Relaxed crystal structures

GaHfS3 (P3m1), relaxed in r2SCAN+rVV10:
{"group": "P3m1", "cell": {"a": 3.613, "c": 19.64}, "sites": [["Ga", "1b", "1/3", "2/3", 0.063], ["Ga", "1b", "1/3", "2/3", 0.9389], ["S", "1a", 0, 0, 0.1167], ["S", "1a", 0, 0, 0.8851], ["S", "1b", "1/3", "2/3", 0.2776], ["Hf", "1a", 0, 0, 0.3512], ["S", "1c", "2/3", "1/3", 0.4248], ["S", "1b", "1/3", "2/3", 0.5777], ["Hf", "1a", 0, 0, 0.6513], ["S", "1c", "2/3", "1/3", 0.7249]]}

GaZrS3 (P3m1), relaxed in r2SCAN+rVV10:
{"group": "P3m1", "cell": {"a": 3.642, "c": 19.597}, "sites": [["Ga", "1b", "1/3", "2/3", 0.062], ["Ga", "1b", "1/3", "2/3", 0.9375], ["S", "1a", 0, 0, 0.1152], ["S", "1a", 0, 0, 0.8844], ["S", "1b", "1/3", "2/3", 0.2756], ["Zr", "1a", 0, 0, 0.35], ["S", "1c", "2/3", "1/3", 0.4244], ["S", "1b", "1/3", "2/3", 0.576], ["Zr", "1a", 0, 0, 0.6503], ["S", "1c", "2/3", "1/3", 0.7247]]}

GaHfS3 (P-3m1), relaxed in r2SCAN+rVV10:
{"group": "P-3m1", "cell": {"a": 3.613, "c": 39.051}, "sites": [["S", "2d", "1/3", "2/3", 0.0409], ["Ga", "2d", "2/3", "1/3", 0.0679], ["Ga", "2d", "2/3", "1/3", 0.1304], ["S", "2d", "1/3", "2/3", 0.1574], ["S", "2d", "2/3", "1/3", 0.2367], ["Hf", "2c", 0, 0, 0.2737], ["S", "2d", "1/3", "2/3", 0.3107], ["S", "2d", "2/3", "1/3", 0.3875], ["Hf", "2c", 0, 0, 0.4246], ["S", "2d", "1/3", "2/3", 0.4616]]}

ZnHfS3 (P3m1), relaxed in r2SCAN+rVV10:
{"group": "P3m1", "cell": {"a": 3.724, "c": 9.011}, "sites": [["Hf", "1a", 0, 0, 0], ["S", "1b", "1/3", "2/3", 0.8503], ["S", "1c", "2/3", "1/3", 0.1592], ["Zn", "1c", "2/3", "1/3", 0.4575], ["S", "1a", 0, 0, 0.5173]]}
